Relaxed structures from a DFT study of Pt(MeCp)(CH3)3 adsorbed on Si-terminated PtSi(011) (axes b < a < c) precovered with 3.8 N(CH3)2 per nm²

They can include metastable forms and reference structures, such as a clean host or a free molecule. Learned potentials proposed many of the starting structures, and made any amorphous part.

A slab (C21H52N6Pt49Si48), relaxed in rev-vdW-DF2 with the first 48 atoms held:
176
Lattice="13.2958 0 0 -5.9615 11.8844 0 0 0 30" pbc="T T F"
Si 6.135 1.099 6
Si 12.101 1.52 6
Si 1.321 4.07 6
Si 7.286 4.491 6
Si -3.494 7.041 6
Si 2.472 7.462 6
Si 4.988 10.012 6
Si -2.342 10.433 6
Pt 3.877 0.831 6.859
Pt 8.06 2.352 6.859
Pt -0.938 3.802 6.859
Pt 3.245 5.323 6.859
Pt 7.544 6.773 6.859
Pt -1.569 8.294 6.859
Pt 2.729 9.744 6.859
Pt 6.912 11.265 6.859
Pt 10.164 0.376 7.21
Pt 1.167 1.826 7.21
Pt 5.35 3.347 7.21
Pt 9.648 4.797 7.21
Pt 0.535 6.318 7.21
Pt 4.834 7.768 7.21
Pt -4.279 9.289 7.21
Pt 0.019 10.739 7.21
Si 7.906 0.108 8.069
Si 10.422 2.658 8.069
Si 3.091 3.079 8.069
Si 5.607 5.629 8.069
Si -1.723 6.051 8.069
Si 0.793 8.601 8.069
Si 6.758 9.022 8.069
Si -4.021 11.572 8.069
Si 4.608 0.151 9.099
Si 7.124 2.701 9.099
Si -0.206 3.122 9.099
Si 2.31 5.672 9.099
Si 8.275 6.093 9.099
Si -2.505 8.643 9.099
Si 3.461 9.065 9.099
Si 5.977 11.615 9.099
Pt 0.567 0.984 9.958
Pt 4.866 2.433 9.958
Pt 9.049 3.955 9.958
Pt 0.051 5.405 9.958
Pt 4.234 6.926 9.958
Pt 8.533 8.376 9.958
Pt -0.58 9.897 9.958
Pt 3.719 11.347 9.958
Pt 11.168 1.947 10.247
Pt 2.123 3.442 10.219
Pt 6.938 0.467 10.274
Pt 6.366 4.92 10.3
Pt -2.695 6.411 10.273
Pt 1.558 7.907 10.261
Pt 5.793 9.382 10.288
Pt -3.27 10.865 10.257
Si -0.695 7.595 11.043
Si 2.873 1.288 11.062
Si 8.925 1.644 11.099
Si -1.978 4.262 11.068
Si 4.126 4.606 11.072
Si 6.518 7.236 11.089
Si 1.708 10.214 11.1
Si 7.785 10.556 11.113
Si -0.477 1.159 12.284
Si 5.511 1.617 12.319
Si 8.02 4.16 12.322
Si 0.689 4.601 12.256
Si 3.226 7.135 12.282
Si 9.164 7.559 12.292
Si -1.598 10.106 12.298
Si 4.361 10.517 12.307
Pt 1.51 2.389 12.891
Pt 10.493 0.945 13.028
Pt 0.879 6.902 12.991
Pt -1.246 3.37 13.13
Pt 3.007 4.843 13.131
Pt 10.011 5.344 13.099
Pt -1.821 7.812 13.115
Pt 5.179 8.304 13.097
Pt -3.947 9.86 13.058
Pt 0.368 11.298 13.086
Pt 3.553 0.398 13.179
Pt 7.822 1.891 13.209
Pt 5.677 3.888 13.184
Pt 7.239 6.348 13.182
Pt 2.408 9.326 13.2
Pt 6.67 10.782 13.228
Si 1.294 0.187 14.12
Si 3.65 2.672 14.139
Si 9.819 3.092 14.141
Si -0.994 5.693 14.089
Si 0.142 8.986 14.127
Si 4.982 6.061 14.155
Si 7.43 8.643 14.168
Si 2.622 11.624 14.155
H 1.485 5.243 15.478
H 0.813 3.015 15.727
H -2.353 8.871 15.663
H 4.437 10.08 15.695
N -0.589 5.548 15.77
H 8.646 6.642 15.758
H 3.596 7.898 15.804
N -0.247 9.008 15.817
N 9.813 3.151 15.872
N 4.701 6.119 15.867
N 7.652 8.486 15.88
N 2.919 11.528 15.86
C 1.243 0.799 15.999
H 8.061 4.296 15.967
H 11.316 1.69 16.124
C 3.007 2.486 16.067
H -1.753 10.483 16.091
H 5.444 0.692 16.165
C 1.505 2.288 16.155
H 5.666 4.282 16.219
C -1.584 9.404 16.242
H 7.605 1.259 16.279
C 0.785 5.593 16.251
H 6.782 10.353 16.28
H 0.276 0.493 16.424
H -2.556 5.967 16.362
H 1.763 9.022 16.423
C 3.975 10.731 16.449
H 3.381 3.428 16.516
H 1.076 6.624 16.52
C 4.082 7.243 16.54
C 8.36 7.391 16.51
C 10.949 2.607 16.614
C 8.819 3.874 16.643
C 3.484 1.232 16.749
H -1.499 3.312 16.669
C 2.44 0.312 16.781
C 8.259 0.55 16.803
C 5.275 5.146 16.777
C -1.547 5.935 16.79
C 0.767 9.23 16.833
C 7.273 9.527 16.812
H 4.764 11.38 16.879
H 9.275 7.751 17.019
C 4.91 0.987 17.089
H 0.892 4.951 17.139
H 4.828 7.841 17.099
H 9.263 4.704 17.221
H -1.309 6.937 17.193
H 0.759 10.267 17.206
H -3.408 11.182 17.16
H 3.319 6.893 17.261
H 7.729 6.897 17.274
H -1.722 9.169 17.313
H 3.587 10.1 17.273
H 9.023 1.121 17.353
H 8.303 3.212 17.365
H 6.106 5.581 17.366
H 8.154 9.926 17.351
H 5.397 1.893 17.482
H 4.517 4.794 17.505
H 7.661 0.002 17.557
H 10.642 2.352 17.643
H -1.542 5.223 17.636
H 6.571 9.14 17.577
H 0.596 8.56 17.697
H 5.025 0.178 17.823
Pt 2.072 2.079 18.325
H -0.361 1.159 18.529
H 0.281 3.91 19.042
H 1.954 4.553 19.115
C 0.512 1.047 19.187
H -5.137 11.882 19.256
C 1.311 3.689 19.357
H 3.613 0.628 19.975
C 3.224 1.657 20.041
H 4.076 2.356 20.079
H 0.29 1.442 20.185
H 1.333 3.529 20.444
H 2.647 1.759 20.972

A slab (C21H52N6Pt49Si48), relaxed in rev-vdW-DF2 with the first 48 atoms held:
176
Lattice="13.2958 0 0 -5.9615 11.8844 0 0 0 30" pbc="T T F"
Si 6.135 1.099 6
Si 12.101 1.52 6
Si 1.321 4.07 6
Si 7.286 4.491 6
Si -3.494 7.041 6
Si 2.472 7.462 6
Si 4.988 10.012 6
Si -2.342 10.433 6
Pt 3.877 0.831 6.859
Pt 8.06 2.352 6.859
Pt -0.938 3.802 6.859
Pt 3.245 5.323 6.859
Pt 7.544 6.773 6.859
Pt -1.569 8.294 6.859
Pt 2.729 9.744 6.859
Pt 6.912 11.265 6.859
Pt 10.164 0.376 7.21
Pt 1.167 1.826 7.21
Pt 5.35 3.347 7.21
Pt 9.648 4.797 7.21
Pt 0.535 6.318 7.21
Pt 4.834 7.768 7.21
Pt -4.279 9.289 7.21
Pt 0.019 10.739 7.21
Si 7.906 0.108 8.069
Si 10.422 2.658 8.069
Si 3.091 3.079 8.069
Si 5.607 5.629 8.069
Si -1.723 6.051 8.069
Si 0.793 8.601 8.069
Si 6.758 9.022 8.069
Si -4.021 11.572 8.069
Si 4.608 0.151 9.099
Si 7.124 2.701 9.099
Si -0.206 3.122 9.099
Si 2.31 5.672 9.099
Si 8.275 6.093 9.099
Si -2.505 8.643 9.099
Si 3.461 9.065 9.099
Si 5.977 11.615 9.099
Pt 0.567 0.984 9.958
Pt 4.866 2.433 9.958
Pt 9.049 3.955 9.958
Pt 0.051 5.405 9.958
Pt 4.234 6.926 9.958
Pt 8.533 8.376 9.958
Pt -0.58 9.897 9.958
Pt 3.719 11.347 9.958
Pt 11.169 1.959 10.237
Pt 6.941 0.471 10.282
Pt 2.127 3.44 10.255
Pt 6.366 4.929 10.279
Pt -2.692 6.415 10.262
Pt 1.547 7.899 10.289
Pt 5.792 9.374 10.277
Pt -3.259 10.872 10.271
Si 2.862 1.299 11.1
Si 8.923 1.658 11.1
Si -1.98 4.271 11.073
Si 4.134 4.599 11.096
Si 6.521 7.235 11.093
Si -0.696 7.587 11.086
Si 1.705 10.212 11.095
Si 7.791 10.554 11.076
Si -0.436 1.185 12.263
Si 5.541 1.657 12.296
Si 8.038 4.192 12.289
Si 0.697 4.62 12.287
Si 3.208 7.156 12.301
Si 9.197 7.582 12.293
Si -1.569 10.146 12.293
Si 4.388 10.5 12.268
Pt 10.516 0.942 12.949
Pt 1.521 2.391 13.027
Pt -1.251 3.366 13.126
Pt 5.705 3.956 13.138
Pt 2.992 4.85 13.146
Pt 10.035 5.387 13.097
Pt 0.858 6.91 13.139
Pt 5.215 8.311 13.098
Pt -3.921 9.89 13.084
Pt 0.42 11.325 13.107
Pt 3.601 0.43 13.194
Pt 7.83 1.914 13.222
Pt 7.266 6.366 13.176
Pt -1.799 7.861 13.166
Pt 2.431 9.336 13.184
Pt 6.69 10.793 13.165
Si 1.324 0.163 14.121
Si 3.791 2.701 14.133
Si 9.777 3.123 14.085
Si -1.033 5.696 14.139
Si 7.492 8.678 14.147
Si 0.149 9.116 14.145
Si 2.727 11.656 14.137
Si 4.983 6.111 14.151
H -3.489 7.878 15.629
H -1.266 11.172 15.613
H -0.071 2.111 15.691
H 1.268 5.281 15.748
H 3.803 8.213 15.669
H 5.413 11.291 15.713
N 1.034 0.323 15.818
N -0.836 5.338 15.826
N 4.524 6.24 15.822
N 7.791 8.469 15.842
N -0.256 9.324 15.82
N 3.283 11.498 15.779
H 10.792 1.07 15.914
C 10.583 0.023 16.189
H 7.226 3.874 16.184
H 10.383 5.201 16.174
H 5.05 4.247 16.276
C 3.715 7.337 16.325
H 0.587 7.489 16.345
H 1.678 10.265 16.339
H -3.851 10.466 16.269
C 0.459 1.498 16.435
C 0.447 5.062 16.447
H 2.647 7.056 16.375
C 8.991 7.836 16.366
H 5.851 9.065 16.383
C -0.917 10.482 16.393
H 8.81 6.775 16.622
H 0.523 4.005 16.744
C -1.96 5.008 16.685
C 4.473 5.08 16.697
H 8.667 1.69 16.795
C 0.004 8.292 16.801
C 6.717 8.545 16.814
C 2.566 10.727 16.784
C -4.275 11.338 16.778
H 5.345 1.673 16.948
H 1.25 2.118 16.904
H 3.434 4.729 16.853
H -1.946 3.941 16.985
H -1.783 10.156 16.995
C 7.754 3.714 17.124
H 6.388 7.54 17.139
H -0.236 11.039 17.065
H -0.254 1.207 17.231
H -0.935 7.864 17.202
H 3.2 9.922 17.196
H 4.04 7.614 17.346
H -3.972 8.355 17.287
H 4.711 11.811 17.282
H -3.462 11.876 17.306
H 0.582 5.668 17.363
C 8.52 2.546 17.45
H -5 10.986 17.537
H -1.932 5.618 17.61
H 2.248 11.372 17.626
H 4.898 5.328 17.686
H 0.581 8.704 17.654
H 7.052 9.106 17.707
C 5.068 1.894 17.991
H 4.25 2.629 18.001
C 7.813 4.608 18.225
H 7.333 5.581 18.288
H 4.72 0.971 18.477
C 9.081 2.737 18.759
Pt 6.737 2.668 18.954
H 11.025 1.892 19.093
C 8.635 4.004 19.241
H 9.687 0.756 19.369
H 6.945 0.097 19.527
C 9.997 1.805 19.485
H 5.014 4.418 19.932
C 6.672 0.972 20.137
H 8.897 4.442 20.201
C 5.371 3.448 20.307
H 4.51 2.78 20.436
H 5.676 0.807 20.569
H 10.027 2.035 20.558
H 7.399 1.093 20.954
H 5.864 3.591 21.28

A slab (C21H52N6Pt49Si48), relaxed in rev-vdW-DF2 with the first 48 atoms held:
176
Lattice="13.2958 0 0 -5.9615 11.8844 0 0 0 30" pbc="T T F"
Si 6.135 1.099 6
Si 12.101 1.52 6
Si 1.321 4.07 6
Si 7.286 4.491 6
Si -3.494 7.041 6
Si 2.472 7.462 6
Si 4.988 10.012 6
Si -2.342 10.433 6
Pt 3.877 0.831 6.859
Pt 8.06 2.352 6.859
Pt -0.938 3.802 6.859
Pt 3.245 5.323 6.859
Pt 7.544 6.773 6.859
Pt -1.569 8.294 6.859
Pt 2.729 9.744 6.859
Pt 6.912 11.265 6.859
Pt 10.164 0.376 7.21
Pt 1.167 1.826 7.21
Pt 5.35 3.347 7.21
Pt 9.648 4.797 7.21
Pt 0.535 6.318 7.21
Pt 4.834 7.768 7.21
Pt -4.279 9.289 7.21
Pt 0.019 10.739 7.21
Si 7.906 0.108 8.069
Si 10.422 2.658 8.069
Si 3.091 3.079 8.069
Si 5.607 5.629 8.069
Si -1.723 6.051 8.069
Si 0.793 8.601 8.069
Si 6.758 9.022 8.069
Si -4.021 11.572 8.069
Si 4.608 0.151 9.099
Si 7.124 2.701 9.099
Si -0.206 3.122 9.099
Si 2.31 5.672 9.099
Si 8.275 6.093 9.099
Si -2.505 8.643 9.099
Si 3.461 9.065 9.099
Si 5.977 11.615 9.099
Pt 0.567 0.984 9.958
Pt 4.866 2.433 9.958
Pt 9.049 3.955 9.958
Pt 0.051 5.405 9.958
Pt 4.234 6.926 9.958
Pt 8.533 8.376 9.958
Pt -0.58 9.897 9.958
Pt 3.719 11.347 9.958
Pt 2.124 3.446 10.224
Pt 6.935 0.47 10.267
Pt 11.171 1.949 10.256
Pt 6.359 4.917 10.288
Pt -2.699 6.409 10.259
Pt 1.551 7.895 10.265
Pt 5.792 9.376 10.284
Pt -3.264 10.867 10.264
Si 2.873 1.294 11.07
Si 8.922 1.651 11.081
Si -1.971 4.265 11.068
Si 4.126 4.601 11.095
Si 6.512 7.229 11.098
Si -0.696 7.586 11.063
Si 1.706 10.211 11.074
Si 7.782 10.561 11.081
Si -0.487 1.175 12.278
Si 5.494 1.636 12.316
Si 7.986 4.172 12.317
Si 0.673 4.613 12.276
Si 3.226 7.134 12.297
Si 9.163 7.549 12.283
Si -1.585 10.115 12.285
Si 4.37 10.523 12.29
Pt 1.492 2.385 12.887
Pt 10.481 0.955 13.032
Pt -3.935 9.848 13.045
Pt -1.263 3.38 13.146
Pt 2.978 4.851 13.148
Pt 9.992 5.351 13.056
Pt 0.862 6.904 13.065
Pt -1.824 7.836 13.132
Pt 5.198 8.311 13.123
Pt 2.434 9.316 13.148
Pt 0.388 11.303 13.064
Pt 3.566 0.401 13.186
Pt 7.799 1.899 13.168
Pt 5.647 3.898 13.181
Pt 7.23 6.351 13.191
Pt 6.665 10.799 13.175
Si 1.329 0.13 14.103
Si 9.794 3.113 14.124
Si -1.051 5.711 14.108
Si 7.466 8.694 14.145
Si 0.176 9.065 14.1
Si 2.649 11.65 14.118
Si 3.58 2.679 14.186
Si 4.968 6.071 14.161
H 0.56 2.727 15.651
H -1.509 10.697 15.703
H 4.9 10.802 15.655
N 9.641 3.201 15.846
H 8.014 4.527 15.803
H 1.117 5.012 15.827
N -0.895 5.615 15.826
H 3.352 7.722 15.818
H -3.522 8.285 15.777
N -0.048 9.193 15.807
N 2.925 11.502 15.821
N 4.699 6.114 15.878
N 7.701 8.605 15.857
C 1.265 0.613 15.999
H 11.231 1.855 16.138
C 1.318 2.121 16.147
C 2.775 2.52 16.115
H -2.944 5.973 16.087
H 6.891 0.08 16.211
H 5.757 4.321 16.183
H 1.192 7.553 16.165
H 5.648 8.744 16.224
H 0.345 0.164 16.407
C -1.078 9.99 16.427
C 4.1 10.89 16.405
H 5.462 1.412 16.454
H 3.006 3.526 16.512
C 8.506 3.829 16.496
C 0.268 5.108 16.523
C 3.721 6.964 16.523
C 8.958 8.329 16.511
C 10.475 2.4 16.723
C -2.035 5.854 16.689
C 0.631 8.307 16.725
C 2.501 0.293 16.818
H 7.756 3.083 16.827
C 5.272 5.119 16.763
C 6.587 8.653 16.779
H -1.888 9.353 16.825
H 3.867 9.882 16.797
C 1.847 11.728 16.759
C 3.384 1.371 16.858
H 2.862 6.368 16.886
H 0.064 4.125 16.971
H 8.912 7.367 17.058
H -3.224 11.187 17.203
C 4.795 1.422 17.334
H 9.875 1.666 17.286
H 0.565 5.78 17.347
H -1.894 6.768 17.3
H -4.105 9.116 17.256
H -0.664 10.561 17.276
H 4.485 11.491 17.251
H 8.034 0.683 17.447
H 8.831 4.398 17.388
H 4.489 4.665 17.4
H -2.185 5.013 17.387
H 6.025 5.564 17.445
H 4.153 7.481 17.401
H 6.543 7.737 17.397
H -0.093 7.795 17.381
H 1.337 8.857 17.38
H 1.662 10.833 17.38
H 11.001 3.034 17.463
H 6.681 9.519 17.466
H 4.994 2.358 17.878
H 5.052 0.58 17.986
H 12.633 1.022 18.415
Pt 1.781 1.965 18.364
H -5.424 11.627 18.869
C 0.222 0.783 19.02
H -0.233 3.561 19.081
H 1.358 4.37 19.237
C 0.804 3.435 19.424
H 3.411 0.652 20.032
H 0.022 0.971 20.082
C 2.85 1.594 20.139
H 3.566 2.417 20.308
H 0.806 3.23 20.504
H 2.194 1.52 21.018

A slab (C21H52N6Pt49Si48), relaxed in rev-vdW-DF2 with the first 48 atoms held:
176
Lattice="13.2958 0 0 -5.9615 11.8844 0 0 0 30" pbc="T T F"
Si 6.135 1.099 6
Si 12.101 1.52 6
Si 1.321 4.07 6
Si 7.286 4.491 6
Si -3.494 7.041 6
Si 2.472 7.462 6
Si 4.988 10.012 6
Si -2.342 10.433 6
Pt 3.877 0.831 6.859
Pt 8.06 2.352 6.859
Pt -0.938 3.802 6.859
Pt 3.245 5.323 6.859
Pt 7.544 6.773 6.859
Pt -1.569 8.294 6.859
Pt 2.729 9.744 6.859
Pt 6.912 11.265 6.859
Pt 10.164 0.376 7.21
Pt 1.167 1.826 7.21
Pt 5.35 3.347 7.21
Pt 9.648 4.797 7.21
Pt 0.535 6.318 7.21
Pt 4.834 7.768 7.21
Pt -4.279 9.289 7.21
Pt 0.019 10.739 7.21
Si 7.906 0.108 8.069
Si 10.422 2.658 8.069
Si 3.091 3.079 8.069
Si 5.607 5.629 8.069
Si -1.723 6.051 8.069
Si 0.793 8.601 8.069
Si 6.758 9.022 8.069
Si -4.021 11.572 8.069
Si 4.608 0.151 9.099
Si 7.124 2.701 9.099
Si -0.206 3.122 9.099
Si 2.31 5.672 9.099
Si 8.275 6.093 9.099
Si -2.505 8.643 9.099
Si 3.461 9.065 9.099
Si 5.977 11.615 9.099
Pt 0.567 0.984 9.958
Pt 4.866 2.433 9.958
Pt 9.049 3.955 9.958
Pt 0.051 5.405 9.958
Pt 4.234 6.926 9.958
Pt 8.533 8.376 9.958
Pt -0.58 9.897 9.958
Pt 3.719 11.347 9.958
Pt 11.168 1.947 10.247
Pt 2.123 3.442 10.219
Pt 6.938 0.467 10.274
Pt 6.366 4.92 10.3
Pt -2.695 6.411 10.273
Pt 1.558 7.907 10.261
Pt 5.793 9.382 10.288
Pt -3.27 10.865 10.257
Si -0.695 7.595 11.043
Si 2.873 1.288 11.062
Si 8.925 1.644 11.099
Si -1.978 4.262 11.068
Si 4.126 4.606 11.072
Si 6.518 7.236 11.089
Si 1.708 10.214 11.1
Si 7.785 10.556 11.114
Si -0.477 1.159 12.284
Si 5.511 1.617 12.319
Si 8.02 4.16 12.322
Si 0.689 4.601 12.256
Si 3.226 7.135 12.282
Si 9.164 7.559 12.292
Si -1.598 10.106 12.298
Si 4.361 10.517 12.307
Pt 1.51 2.389 12.891
Pt 10.493 0.945 13.028
Pt 0.88 6.902 12.991
Pt -1.246 3.37 13.13
Pt 3.007 4.843 13.131
Pt 10.011 5.344 13.099
Pt -1.821 7.811 13.115
Pt 5.179 8.304 13.097
Pt -3.947 9.86 13.058
Pt 0.368 11.298 13.086
Pt 3.553 0.398 13.178
Pt 7.822 1.891 13.209
Pt 5.677 3.888 13.184
Pt 7.239 6.347 13.182
Pt 2.408 9.326 13.2
Pt 6.67 10.782 13.228
Si 1.294 0.187 14.12
Si 3.65 2.672 14.138
Si 9.819 3.092 14.141
Si -0.994 5.693 14.09
Si 0.143 8.986 14.127
Si 4.982 6.061 14.155
Si 7.43 8.642 14.168
Si 2.622 11.624 14.155
H 1.484 5.245 15.479
H 0.815 3.014 15.728
H -2.353 8.863 15.663
H 4.438 10.079 15.695
N -0.59 5.548 15.771
H 8.643 6.64 15.758
H 3.596 7.897 15.805
N -0.247 9.007 15.817
N 9.813 3.151 15.872
N 4.702 6.119 15.867
N 7.651 8.485 15.88
N 2.92 11.527 15.86
C 1.244 0.799 15.999
H 8.06 4.294 15.967
H 11.316 1.69 16.124
C 3.009 2.485 16.065
H -1.758 10.478 16.088
H 5.445 0.688 16.161
C 1.508 2.287 16.155
H 5.669 4.282 16.218
C -1.586 9.4 16.241
H 7.607 1.259 16.28
C 0.783 5.592 16.253
H 6.783 10.353 16.28
H 0.277 0.494 16.425
H -2.558 5.966 16.361
H 1.762 9.024 16.425
C 3.976 10.73 16.449
H 3.384 3.427 16.515
H 1.074 6.622 16.526
C 4.082 7.242 16.54
C 8.359 7.39 16.509
C 10.95 2.608 16.613
C 8.819 3.874 16.643
C 3.486 1.231 16.747
H -1.499 3.313 16.668
C 2.442 0.311 16.78
C 8.261 0.549 16.804
C 5.276 5.146 16.777
C -1.549 5.934 16.79
C 0.765 9.231 16.834
C 7.274 9.527 16.812
H 4.765 11.379 16.879
H 9.275 7.749 17.018
C 4.913 0.983 17.085
H 0.89 4.946 17.138
H 4.827 7.84 17.1
H 9.262 4.704 17.221
H -1.311 6.935 17.194
H 0.756 10.269 17.206
H -3.406 11.181 17.16
H 3.32 6.89 17.261
H 7.728 6.897 17.274
H -1.723 9.167 17.313
H 3.588 10.099 17.273
H 9.025 1.121 17.353
H 8.304 3.212 17.366
H 6.106 5.581 17.367
H 8.155 9.925 17.351
H 5.402 1.889 17.478
H 4.518 4.792 17.504
H 7.664 0.002 17.558
H 10.643 2.353 17.643
H -1.544 5.221 17.635
H 6.572 9.14 17.578
H 0.594 8.562 17.699
H 5.027 0.174 17.819
Pt 2.077 2.079 18.325
H -0.369 1.191 18.534
H 0.291 3.914 19.046
H 1.966 4.554 19.11
H 0.805 0.003 19.235
C 0.507 1.058 19.183
C 1.323 3.692 19.357
H 3.623 0.629 19.97
C 3.227 1.654 20.042
H 4.075 2.359 20.087
H 0.299 1.442 20.188
H 1.35 3.534 20.444
H 2.647 1.747 20.971

A slab (C21H52N6Pt49Si48), relaxed in rev-vdW-DF2 with the first 48 atoms held:
176
Lattice="13.2958 0 0 -5.9615 11.8844 0 0 0 30" pbc="T T F"
Si 6.135 1.099 6
Si 12.101 1.52 6
Si 1.321 4.07 6
Si 7.286 4.491 6
Si -3.494 7.041 6
Si 2.472 7.462 6
Si 4.988 10.012 6
Si -2.342 10.433 6
Pt 3.877 0.831 6.859
Pt 8.06 2.352 6.859
Pt -0.938 3.802 6.859
Pt 3.245 5.323 6.859
Pt 7.544 6.773 6.859
Pt -1.569 8.294 6.859
Pt 2.729 9.744 6.859
Pt 6.912 11.265 6.859
Pt 10.164 0.376 7.21
Pt 1.167 1.826 7.21
Pt 5.35 3.347 7.21
Pt 9.648 4.797 7.21
Pt 0.535 6.318 7.21
Pt 4.834 7.768 7.21
Pt -4.279 9.289 7.21
Pt 0.019 10.739 7.21
Si 7.906 0.108 8.069
Si 10.422 2.658 8.069
Si 3.091 3.079 8.069
Si 5.607 5.629 8.069
Si -1.723 6.051 8.069
Si 0.793 8.601 8.069
Si 6.758 9.022 8.069
Si -4.021 11.572 8.069
Si 4.608 0.151 9.099
Si 7.124 2.701 9.099
Si -0.206 3.122 9.099
Si 2.31 5.672 9.099
Si 8.275 6.093 9.099
Si -2.505 8.643 9.099
Si 3.461 9.065 9.099
Si 5.977 11.615 9.099
Pt 0.567 0.984 9.958
Pt 4.866 2.433 9.958
Pt 9.049 3.955 9.958
Pt 0.051 5.405 9.958
Pt 4.234 6.926 9.958
Pt 8.533 8.376 9.958
Pt -0.58 9.897 9.958
Pt 3.719 11.347 9.958
Pt 2.128 3.431 10.246
Pt 1.544 7.899 10.247
Pt 6.938 0.471 10.263
Pt 11.17 1.958 10.288
Pt 6.367 4.928 10.262
Pt -2.69 6.422 10.275
Pt 5.795 9.383 10.291
Pt -3.259 10.87 10.271
Si 2.853 1.296 11.111
Si 8.927 1.645 11.089
Si -1.962 4.273 11.062
Si 4.129 4.597 11.078
Si 6.523 7.236 11.087
Si -0.689 7.591 11.12
Si 1.686 10.209 11.091
Si 7.791 10.566 11.076
Si -0.46 1.2 12.285
Si 5.516 1.629 12.284
Si 8.023 4.186 12.286
Si 0.697 4.598 12.281
Si 3.241 7.148 12.296
Si 9.197 7.558 12.287
Si -1.578 10.107 12.29
Si 4.376 10.547 12.303
Pt 1.518 2.392 13.024
Pt 10.013 5.357 13.049
Pt 0.905 6.898 13.033
Pt -3.929 9.849 13.039
Pt 10.487 0.966 13.118
Pt -1.248 3.385 13.149
Pt 5.691 3.94 13.088
Pt 2.999 4.842 13.136
Pt 5.207 8.334 13.134
Pt 0.39 11.317 13.077
Pt 3.576 0.4 13.204
Pt 7.816 1.917 13.168
Pt 7.242 6.369 13.173
Pt -1.786 7.819 13.23
Pt 2.429 9.323 13.159
Pt 6.686 10.822 13.174
Si 1.33 0.106 14.148
Si 3.786 2.691 14.103
Si -1.045 5.659 14.147
Si 4.98 6.08 14.127
Si 0.155 9.061 14.137
Si 2.622 11.662 14.119
Si 9.795 3.162 14.153
Si 7.479 8.698 14.15
H -0.05 3.472 15.688
H 8.656 5.294 15.687
H 3.247 7.653 15.74
H -3.457 8.863 15.73
H 12.362 0.353 15.798
N 9.553 3.39 15.849
N -0.751 5.455 15.843
N 4.612 6.049 15.821
H 4.694 10.656 15.767
N 2.74 11.434 15.83
N 1.163 0.238 15.863
N 7.757 8.58 15.851
H 3.236 0.135 16.232
H 6.749 0.259 16.178
H 5.872 4.399 16.182
H 10.392 1.523 16.314
H -1.445 7.376 16.343
H 5.712 8.387 16.283
C -0.016 4.323 16.383
C 3.552 6.843 16.418
C -0.114 0.415 16.528
C 9.031 4.601 16.455
C -4.233 8.633 16.474
C 3.852 10.75 16.467
H 1.052 4.571 16.561
H 2.657 6.226 16.633
C 2.307 0.44 16.736
C 5.044 4.944 16.658
C 1.548 11.507 16.655
C 9.963 2.394 16.822
H 4.222 4.221 16.842
C -0.814 6.579 16.76
C 6.68 8.352 16.795
H 3.564 9.737 16.801
H 1.103 10.507 16.827
H -0.172 1.399 17.032
H 2.414 1.502 17.038
H 9.822 5.122 17.031
H 0.187 7.007 16.971
H 9.311 7.665 16.956
H 8.203 4.361 17.15
H -0.458 4.011 17.348
H 6.775 7.368 17.294
H -4.21 9.415 17.254
H -1.114 9.564 17.284
H 7.064 11.517 17.296
H 9.106 2.055 17.434
H 3.891 7.286 17.374
H 4.193 11.311 17.36
H 10.725 2.816 17.507
H 7.767 0.049 17.644
H 5.386 5.325 17.639
H 6.693 9.134 17.58
H -1.247 6.253 17.725
H -3.766 11.718 17.654
H 1.617 8.525 18.152
C -1.376 9.799 18.314
H -0.435 11.828 18.626
H -2.583 8.026 18.957
C -1.007 10.994 19.025
C 1.799 8.845 19.189
C -2.155 8.998 19.191
H 2.369 9.785 19.187
H 2.383 8.071 19.704
H 0.253 6.533 19.814
Pt -0.033 9.147 20.112
C -1.572 10.931 20.334
C -2.273 9.687 20.446
C 0.158 7.171 20.705
H 5.391 0.712 21.259
H 3.618 0.782 21.328
H -0.745 6.889 21.266
H 1.038 7.026 21.346
H -2.829 9.348 21.317
C 4.485 0.104 21.386
H 1.387 10.683 21.705
H 2.02 9.015 21.835
C 1.107 9.621 21.773
H -1.461 11.553 22.395
H 0.504 9.455 22.677
